Relaxed structures from a DFT study of these cases:
- H2 adsorbed on β-Si3N4(0001) with 6.0 OH and 6.0 NH per nm², carrying the product of O-H* + MoCl5 → O-MoCl4* + HCl
- the reaction MoCl4* + H2 → MoHCl3* + HCl on β-Si3N4(0001) with 6.0 OH and 6.0 NH per nm², carrying the product of O-H* + MoCl5 → O-MoCl4* + HCl

They can include metastable forms and reference structures, such as a clean host or a free molecule. Learned potentials proposed many of the starting structures, and made any amorphous part.

A slab (Cl4H37MoN60O9Si45, net moment 1 μB), relaxed in r2SCAN+rVV10 with the first 60 atoms held:
156
Lattice="13.1581 0 0 -6.5791 11.3953 0 0 0 27.5" pbc="T T F"
H 10.907 0.976 6
H 6.859 1.361 6
H 1.971 1.461 6
H 4.328 4.775 6
H 0.28 5.159 6
H 8.55 5.26 6
H -2.251 8.573 6
H 6.859 8.958 6
H 1.971 9.058 6
H 4.546 1.866 6.36
H -0.657 2.727 6.36
H 9.269 3.005 6.359
H -2.033 5.664 6.36
H 5.922 6.525 6.36
H 2.689 6.803 6.359
H 4.546 9.463 6.36
H -0.657 10.323 6.36
H -3.89 10.602 6.359
N 8.772 0 7.197
Si 10.487 0.212 7.197
Si 7.731 1.379 7.197
Si 1.52 2.207 7.197
N -0.203 2.392 7.197
N 4.609 2.426 7.197
N 8.752 2.779 7.197
N 2.193 3.798 7.197
Si 3.908 4.011 7.197
Si 1.152 5.177 7.197
Si 8.099 6.006 7.197
N -1.97 6.225 7.197
N 6.376 6.191 7.197
N 2.173 6.577 7.197
N -4.386 7.597 7.197
Si -2.672 7.809 7.197
Si 7.731 8.975 7.197
Si 1.52 9.804 7.197
N -0.203 9.989 7.197
N 4.609 10.023 7.197
N -4.406 10.375 7.197
N 4.386 0 8.649
N 10.985 1.02 8.649
N 1.97 1.372 8.649
N 6.783 1.406 8.649
Si 5.059 1.591 8.649
Si -1.152 2.42 8.649
Si 9.251 3.586 8.649
N -2.193 3.799 8.649
N 4.406 4.818 8.649
N 0.203 5.205 8.649
N 8.549 5.171 8.649
Si -1.52 5.389 8.649
Si 5.427 6.218 8.649
Si 2.672 7.384 8.649
N 4.386 7.597 8.649
N -2.173 8.617 8.649
N 1.97 8.969 8.649
N 6.782 9.003 8.649
Si 5.059 9.188 8.649
Si -1.152 10.017 8.649
Si -3.908 11.183 8.649
N 8.767 0.002 10.124
Si 10.488 0.207 10.099
Si 7.738 1.398 10.098
Si 1.512 2.211 10.095
N -0.217 2.392 10.098
N 4.619 2.408 10.1
N 8.765 2.792 10.1
N 2.198 3.8 10.108
Si 3.916 3.997 10.098
Si 1.159 5.183 10.101
Si 8.081 6.008 10.097
N -1.96 6.209 10.104
N 6.356 6.201 10.099
N 2.18 6.593 10.102
N 8.769 7.594 10.108
Si -2.671 7.791 10.094
Si 7.74 8.985 10.096
Si 1.506 9.809 10.086
N -0.22 9.985 10.104
N 4.609 10.012 10.1
N -4.394 10.387 10.099
N 10.967 1.022 11.549
N 1.98 1.386 11.534
N 4.423 4.795 11.546
N 0.224 5.198 11.55
N 8.517 5.174 11.546
N -2.193 8.602 11.542
N 1.967 8.978 11.545
N 6.793 9.019 11.544
N 6.797 1.426 11.551
Si 5.073 1.586 11.567
Si -1.154 2.418 11.566
Si 9.251 3.614 11.561
Si -1.49 5.395 11.578
Si 5.415 6.206 11.566
Si 2.662 7.383 11.574
Si 5.076 9.186 11.559
Si -1.179 9.988 11.56
Si -3.915 11.202 11.561
N -2.192 3.806 11.664
N 4.381 7.599 11.674
N -2.189 11.389 11.671
N -0.136 2.384 12.926
Si 1.52 9.862 12.93
N 4.569 10.071 12.945
Si 10.478 0.243 13.003
Si 7.718 1.38 13.016
Si 1.548 2.216 13.004
N 4.585 2.445 12.977
N 8.751 2.743 12.966
Si 3.898 4.025 13.015
Si 1.143 5.135 13.026
Si 8.12 6.016 13.014
N 6.412 6.214 12.969
N -1.98 6.288 12.956
N 2.139 6.532 12.963
Si -2.702 7.823 13.011
Si 7.725 8.958 13.007
N -0.161 9.985 12.957
N -4.422 10.341 12.968
N 8.768 0.012 13.144
N 2.211 3.79 13.113
N 8.758 7.599 13.105
H 4.098 1.83 13.63
H 9.512 2.681 13.639
H 6.1 6.912 13.642
H -3.66 10.26 13.641
H 2.828 6.552 13.71
H 4.346 9.465 13.727
H -0.532 10.585 13.69
H -0.6 2.625 13.794
H -2.167 5.688 13.753
H 1.854 0.457 14.262
O 10.94 1.148 14.294
O 6.763 1.324 14.338
O 2.076 1.399 14.318
H 6.017 1.943 14.264
H 8.415 4.259 14.279
O 4.358 4.879 14.327
H 5.275 5.191 14.251
O 8.621 5.203 14.335
O -2.347 8.727 14.326
O 6.781 8.882 14.342
O 2.008 9.021 14.342
O 0.206 5.054 14.356
H 6.206 9.637 14.502
H -1.445 8.693 14.662
H -0.004 5.889 14.792
H 10.688 0.776 15.148
Mo 2.069 8.839 16.102
Cl 0.001 7.739 16.239
Cl 4.133 9.946 16.327
Cl 3.065 6.951 16.795
Cl 1.192 10.414 17.451
H 5.714 2.525 21.717
H 6.25 2.301 22.178

A slab (Cl4H37MoN60O9Si45, net moment 1 μB), relaxed in r2SCAN+rVV10 with the first 60 atoms held:
156
Lattice="13.1581 0 0 -6.5791 11.3953 0 0 0 27.5" pbc="T T F"
H 10.907 0.976 6
H 6.859 1.361 6
H 1.971 1.461 6
H 4.328 4.775 6
H 0.28 5.159 6
H 8.55 5.26 6
H -2.251 8.573 6
H 6.859 8.958 6
H 1.971 9.058 6
H 4.546 1.866 6.36
H -0.657 2.727 6.36
H 9.269 3.005 6.359
H -2.033 5.664 6.36
H 5.922 6.525 6.36
H 2.689 6.803 6.359
H 4.546 9.463 6.36
H -0.657 10.323 6.36
H -3.89 10.602 6.359
N 8.772 0 7.197
Si 10.487 0.212 7.197
Si 7.731 1.379 7.197
Si 1.52 2.207 7.197
N -0.203 2.392 7.197
N 4.609 2.426 7.197
N 8.752 2.779 7.197
N 2.193 3.798 7.197
Si 3.908 4.011 7.197
Si 1.152 5.177 7.197
Si 8.099 6.006 7.197
N -1.97 6.225 7.197
N 6.376 6.191 7.197
N 2.173 6.577 7.197
N -4.386 7.597 7.197
Si -2.672 7.809 7.197
Si 7.731 8.975 7.197
Si 1.52 9.804 7.197
N -0.203 9.989 7.197
N 4.609 10.023 7.197
N -4.406 10.375 7.197
N 4.386 0 8.649
N 10.985 1.02 8.649
N 1.97 1.372 8.649
N 6.783 1.406 8.649
Si 5.059 1.591 8.649
Si -1.152 2.42 8.649
Si 9.251 3.586 8.649
N -2.193 3.799 8.649
N 4.406 4.818 8.649
N 0.203 5.205 8.649
N 8.549 5.171 8.649
Si -1.52 5.389 8.649
Si 5.427 6.218 8.649
Si 2.672 7.384 8.649
N 4.386 7.597 8.649
N -2.173 8.617 8.649
N 1.97 8.969 8.649
N 6.782 9.003 8.649
Si 5.059 9.188 8.649
Si -1.152 10.017 8.649
Si -3.908 11.183 8.649
N 8.767 0.002 10.122
Si 10.488 0.207 10.099
Si 7.738 1.397 10.098
Si 1.512 2.211 10.095
N -0.217 2.392 10.098
N 4.619 2.408 10.101
N 8.765 2.793 10.1
N 2.198 3.8 10.107
Si 3.916 3.997 10.098
Si 1.159 5.183 10.101
Si 8.081 6.008 10.097
N -1.96 6.209 10.103
N 6.356 6.201 10.099
N 2.18 6.593 10.102
N 8.769 7.595 10.108
Si -2.67 7.791 10.094
Si 7.74 8.985 10.096
Si 1.506 9.809 10.086
N -0.22 9.985 10.104
N 4.609 10.012 10.1
N -4.394 10.387 10.099
N 10.967 1.022 11.549
N 1.98 1.387 11.535
N 4.422 4.795 11.546
N 0.224 5.198 11.55
N 8.518 5.174 11.546
N -2.192 8.602 11.541
N 1.965 8.978 11.545
N 6.793 9.019 11.544
N 6.797 1.426 11.55
Si 5.073 1.586 11.567
Si -1.154 2.418 11.566
Si 9.251 3.614 11.561
Si -1.49 5.394 11.577
Si 5.415 6.205 11.566
Si 2.662 7.383 11.574
Si 5.076 9.186 11.558
Si -1.179 9.988 11.561
Si -3.916 11.202 11.562
N -2.192 3.806 11.663
N 4.381 7.599 11.674
N -2.189 11.389 11.672
N -0.136 2.384 12.926
Si 1.521 9.861 12.931
N 4.568 10.071 12.945
Si 10.478 0.244 13.002
Si 7.718 1.379 13.016
Si 1.547 2.216 13.005
N 4.585 2.447 12.977
N 8.749 2.744 12.966
Si 3.898 4.026 13.016
Si 1.143 5.135 13.026
Si 8.121 6.016 13.014
N 6.413 6.213 12.968
N -1.981 6.288 12.954
N 2.137 6.533 12.963
Si -2.703 7.823 13.01
Si 7.724 8.958 13.007
N -0.162 9.985 12.961
N -4.423 10.341 12.968
N 8.768 0.012 13.143
N 2.21 3.791 13.114
N 8.758 7.6 13.106
H 4.1 1.831 13.631
H 9.51 2.682 13.641
H 6.102 6.911 13.643
H -3.661 10.258 13.641
H 2.825 6.556 13.711
H 4.342 9.464 13.725
H -0.524 10.604 13.683
H -0.601 2.623 13.794
H -2.163 5.69 13.753
H 1.851 0.46 14.269
O 10.939 1.149 14.293
O 6.762 1.321 14.337
O 2.075 1.401 14.32
H 6.017 1.942 14.265
H 8.415 4.261 14.283
O 4.357 4.879 14.328
H 5.274 5.188 14.256
O 8.623 5.204 14.336
O -2.347 8.723 14.327
O 6.781 8.878 14.342
O 2.013 9.021 14.34
O 0.206 5.057 14.357
H 6.201 9.628 14.507
H -1.429 8.731 14.618
H -0.008 5.893 14.789
H 10.704 0.768 15.148
Mo 2.073 8.843 16.102
Cl 0.006 7.753 16.243
Cl 4.146 9.945 16.319
Cl 3.067 6.956 16.8
Cl 1.207 10.43 17.441
H 3.914 9.159 19.522
H 3.368 8.877 19.939

A slab (Cl3H36MoN60O9Si45, net moment 1 μB), relaxed in r2SCAN+rVV10 with the first 60 atoms held:
154
Lattice="13.1581 0 0 -6.5791 11.3953 0 0 0 27.5" pbc="T T F"
H 10.907 0.976 6
H 6.859 1.361 6
H 1.971 1.461 6
H 4.328 4.775 6
H 0.28 5.159 6
H 8.55 5.26 6
H -2.251 8.573 6
H 6.859 8.958 6
H 1.971 9.058 6
H 4.546 1.866 6.36
H -0.657 2.727 6.36
H 9.268 3.005 6.359
H -2.033 5.664 6.36
H 5.922 6.525 6.36
H 2.69 6.803 6.359
H 4.546 9.463 6.36
H -0.657 10.323 6.36
H -3.89 10.602 6.359
N 8.772 0 7.197
Si 10.487 0.212 7.197
Si 7.731 1.378 7.197
Si 1.52 2.207 7.197
N -0.203 2.392 7.197
N 4.609 2.426 7.197
N 8.752 2.779 7.197
N 2.193 3.798 7.197
Si 3.908 4.011 7.197
Si 1.152 5.177 7.197
Si 8.099 6.006 7.197
N -1.97 6.225 7.197
N 6.376 6.19 7.197
N 2.173 6.577 7.197
N -4.386 7.597 7.197
Si -2.672 7.809 7.197
Si 7.731 8.975 7.197
Si 1.52 9.804 7.197
N -0.203 9.989 7.197
N 4.609 10.023 7.197
N -4.406 10.375 7.197
N 4.386 0 8.649
N 10.985 1.02 8.649
N 1.97 1.372 8.649
N 6.782 1.406 8.649
Si 5.059 1.591 8.649
Si -1.152 2.42 8.649
Si 9.251 3.586 8.649
N -2.193 3.798 8.649
N 4.406 4.818 8.649
N 0.203 5.205 8.649
N 8.549 5.171 8.649
Si -1.52 5.39 8.649
Si 5.427 6.218 8.649
Si 2.672 7.384 8.649
N 4.386 7.597 8.649
N -2.173 8.617 8.649
N 1.97 8.969 8.649
N 6.782 9.003 8.649
Si 5.059 9.188 8.649
Si -1.152 10.017 8.649
Si -3.908 11.183 8.649
N 8.767 0.002 10.12
Si 10.488 0.206 10.099
Si 7.737 1.396 10.097
Si 1.511 2.211 10.097
N -0.218 2.392 10.099
N 4.617 2.408 10.1
N 8.763 2.792 10.1
N 2.196 3.801 10.112
Si 3.915 3.998 10.1
Si 1.159 5.186 10.102
Si 8.081 6.008 10.097
N -1.962 6.206 10.104
N 6.356 6.2 10.1
N 2.181 6.593 10.1
N 8.771 7.595 10.112
Si -2.668 7.79 10.096
Si 7.741 8.986 10.097
Si 1.505 9.809 10.087
N -0.22 9.986 10.104
N 4.612 10.012 10.101
N -4.393 10.387 10.099
N 1.978 1.387 11.537
N 6.795 1.427 11.548
N 4.421 4.793 11.548
N 0.221 5.205 11.55
N 8.518 5.175 11.547
N -2.178 8.593 11.547
N 1.962 8.978 11.543
N 6.797 9.02 11.546
N 10.967 1.018 11.551
Si 5.071 1.587 11.566
Si -1.154 2.412 11.567
Si 9.247 3.611 11.56
Si -1.492 5.387 11.575
Si 5.413 6.205 11.567
Si 2.664 7.386 11.571
Si 5.08 9.187 11.56
Si -1.176 9.99 11.562
Si -3.915 11.204 11.562
N -2.195 3.801 11.665
N 4.384 7.602 11.671
N -2.19 11.389 11.669
N -0.14 2.376 12.928
N 2.15 6.522 12.947
Si 1.52 9.852 12.941
Si 10.474 0.24 13.004
Si 7.718 1.375 13.012
Si 1.544 2.214 13.01
N 4.579 2.446 12.975
N 8.746 2.743 12.967
Si 3.894 4.026 13.02
Si 1.146 5.138 13.027
Si 8.116 6.016 13.013
N 6.412 6.215 12.969
N -1.992 6.264 12.968
Si -2.697 7.817 13.014
Si 7.728 8.957 13.011
N -0.166 9.99 12.963
N 4.572 10.068 12.952
N -4.415 10.337 12.967
N 8.766 0.009 13.136
N 2.204 3.79 13.131
N 8.764 7.597 13.118
H 4.098 1.83 13.631
H 9.513 2.67 13.634
H 6.097 6.91 13.646
H -3.655 10.26 13.642
H -2.352 5.643 13.69
H 2.814 6.568 13.715
H 4.298 9.449 13.707
H -0.511 10.641 13.667
H -0.601 2.631 13.793
H 1.845 0.456 14.275
O 10.934 1.143 14.298
O 6.76 1.314 14.333
O 2.075 1.396 14.322
H 6.018 1.939 14.267
H 8.428 4.252 14.265
O 4.36 4.874 14.332
H 5.277 5.18 14.265
O 8.634 5.197 14.326
O -2.318 8.696 14.339
O 6.779 8.89 14.341
O 2.013 9.004 14.318
O 0.223 5.093 14.368
H -0.354 5.855 14.487
H -1.381 8.797 14.537
H 6.177 9.633 14.458
H 10.673 0.775 15.151
Mo 2.121 8.782 16.085
Cl 0.02 7.981 16.545
Cl 4.046 10.025 16.5
Cl 3.114 6.907 16.829
H 1.539 9.971 17.11
